Relaxed structures: Fm-3m NaCl(100) on Fm-3m Li2O(111)

3 cells of NaCl(100) on 5 of Li2O(111), with [001] along [1-21]; the film is strained by +0.7% and −3.1% in the plane and +0.7% along its normal. The learned potential PET-MAD placed the film on the substrate, for up to three pairs of terminations. DFT then relaxed up to 6 Å on each side of the interface, with the rest of the substrate held and the rest of the film rigid, and the same atoms of each slab alone.

The interface (21 Cl, 70 Li, 21 Na and 35 O atoms), relaxed in r2SCAN+rVV10:
147
Lattice="0 5.5906 0 -8.0693 -2.7953 0 0 0 50.4" pbc="T T F"
Li -8.067 -0.934 7.015
Li -4.84 -0.934 7.015
Li -6.454 1.861 7.015
Li -3.226 1.861 7.015
Li -1.612 4.657 7.015
O -6.453 -0.001 7.642
O -3.225 -0.001 7.642
O -8.067 2.794 7.642
O -4.839 2.794 7.642
O -1.611 2.794 7.642
Li -6.451 -1.863 8.3
Li -8.065 0.932 8.3
Li -4.837 0.932 8.3
Li -1.61 0.932 8.3
Li -3.223 3.727 8.3
Li -6.455 -0.002 9.612
Li -3.227 -0.002 9.612
Li -4.841 2.793 9.612
Li -1.614 2.793 9.612
Li 0 5.588 9.612
O -6.451 -1.864 10.269
O -8.065 0.931 10.269
O -4.837 0.931 10.269
O -1.609 0.931 10.269
O -3.223 3.727 10.269
Li -8.068 -0.934 10.916
Li -4.841 -0.934 10.916
Li -6.454 1.862 10.916
Li -3.227 1.862 10.916
Li -1.613 4.657 10.916
Li -6.455 -1.863 12.221
Li -4.842 0.932 12.221
Li -1.614 0.932 12.221
Li -3.228 3.727 12.221
Li 0 3.727 12.221
O -4.842 -0.932 12.88
O -6.455 1.863 12.88
O -3.228 1.864 12.88
O 0 1.864 12.88
O -1.614 4.659 12.88
Li -6.455 0 13.539
Li -3.228 0 13.539
Li 0 0 13.539
Li -4.842 2.795 13.539
Li -1.614 2.795 13.539
Li -4.842 -0.932 14.857
Li -6.455 1.863 14.857
Li -3.228 1.864 14.857
Li 0 1.864 14.857
Li -1.614 4.659 14.857
O -6.455 0 15.516
O -3.228 0 15.516
O 0 0 15.516
O -4.842 2.795 15.516
O -1.614 2.795 15.516
Li -6.455 -1.863 16.174
Li -4.842 0.932 16.174
Li -1.614 0.932 16.174
Li -3.228 3.727 16.174
Li 0 3.727 16.174
Li -6.455 0 17.492
Li -3.228 0 17.492
Li 0 0 17.492
Li -4.842 2.795 17.492
Li -1.614 2.795 17.492
O -6.455 -1.863 18.151
O -4.842 0.932 18.151
O -1.614 0.932 18.151
O -3.228 3.727 18.151
O 0 3.727 18.151
Li -4.842 -0.932 18.81
Li -6.455 1.863 18.81
Li -3.228 1.864 18.81
Li 0 1.864 18.81
Li -1.614 4.659 18.81
Li -6.456 -1.871 20.123
Li -4.841 0.932 20.122
Li -1.615 0.932 20.122
Li -3.228 3.732 20.123
Li 0 3.72 20.123
O -8.066 -0.943 20.791
O -4.845 -0.931 20.779
O -6.459 1.852 20.791
O -3.228 1.871 20.769
O -1.611 4.66 20.778
Li -6.45 -0.02 21.436
Li -3.228 0.018 21.438
Li -4.837 2.798 21.435
Li -1.618 2.798 21.435
Li -0.006 5.57 21.435
Li -0.001 1.832 22.75
Li -4.833 -0.931 22.758
Li -6.455 1.833 22.75
Li -3.228 1.894 22.755
Li -1.623 4.66 22.758
O -3.228 0.041 23.393
O -4.832 2.803 23.402
O -1.624 2.804 23.402
O -6.447 -0.043 23.453
O -0.009 5.547 23.453
Li -6.457 -1.942 24.02
Li -8.068 0.853 24.019
Li -4.849 0.957 24.041
Li -1.607 0.959 24.042
Li -3.228 3.805 24.082
Cl -5.921 2.026 26.637
Cl -0.55 2.025 26.637
Cl -3.235 -0.843 26.662
Na -5.933 -0.729 26.662
Na -3.235 1.98 26.71
Na -0.538 4.861 26.659
Cl -5.925 -0.8 29.449
Na -3.235 -0.827 29.448
Na -5.927 1.996 29.434
Na -0.544 1.996 29.434
Cl -0.546 4.79 29.448
Cl -3.236 1.97 29.465
Na -5.925 -0.812 32.243
Cl -3.236 -0.812 32.243
Cl -5.925 1.984 32.243
Na -3.236 1.984 32.243
Cl -0.546 1.984 32.243
Na -0.546 4.779 32.243
Cl -5.925 -0.812 35.039
Na -3.236 -0.812 35.039
Na -5.925 1.984 35.039
Cl -3.236 1.984 35.039
Na -0.546 1.984 35.039
Cl -0.546 4.779 35.039
Na -5.925 -0.812 37.836
Cl -3.236 -0.812 37.836
Cl -5.925 1.984 37.836
Na -3.236 1.984 37.836
Cl -0.546 1.984 37.836
Na -0.546 4.779 37.836
Cl -5.92 -0.811 40.617
Na -3.225 -0.805 40.649
Na -5.915 1.991 40.649
Cl -3.23 1.984 40.617
Na -0.535 1.991 40.649
Cl -0.54 4.779 40.617
Na -5.921 -0.809 43.37
Na -3.231 1.986 43.37
Na -0.541 4.782 43.37
Cl -3.231 -0.811 43.479
Cl -5.921 1.984 43.479
Cl -0.541 1.984 43.479

The strained slab of Fm-3m NaCl(100) alone (21 Cl and 21 Na atoms), relaxed in r2SCAN+rVV10:
42
Lattice="0 5.5906 0 -8.0693 -2.7953 0 0 0 30.24" pbc="T T F"
Cl -3.233 -0.84 6.684
Cl -5.922 1.955 6.683
Cl -0.542 1.955 6.684
Na -5.924 -0.837 6.794
Na -3.232 1.954 6.798
Na -0.544 4.755 6.796
Cl -5.921 -0.842 9.538
Na -3.231 -0.843 9.5
Na -5.922 1.956 9.499
Cl -3.231 1.955 9.539
Na -0.54 1.959 9.495
Cl -0.543 4.748 9.538
Na -5.926 -0.841 12.321
Cl -3.236 -0.841 12.321
Cl -5.926 1.954 12.321
Na -3.236 1.954 12.321
Cl -0.546 1.954 12.321
Na -0.546 4.75 12.321
Cl -5.926 -0.841 15.118
Na -3.236 -0.841 15.118
Na -5.926 1.954 15.118
Cl -3.236 1.954 15.118
Na -0.546 1.954 15.118
Cl -0.546 4.75 15.118
Na -5.926 -0.841 17.914
Cl -3.236 -0.841 17.914
Cl -5.926 1.954 17.914
Na -3.236 1.954 17.914
Cl -0.546 1.954 17.914
Na -0.546 4.75 17.914
Cl -5.92 -0.841 20.696
Na -3.225 -0.834 20.727
Na -5.915 1.962 20.727
Cl -3.23 1.955 20.696
Na -0.536 1.962 20.727
Cl -0.54 4.75 20.696
Na -5.921 -0.838 23.448
Na -3.232 1.957 23.448
Na -0.542 4.753 23.448
Cl -3.232 -0.84 23.557
Cl -5.921 1.955 23.557
Cl -0.542 1.955 23.557
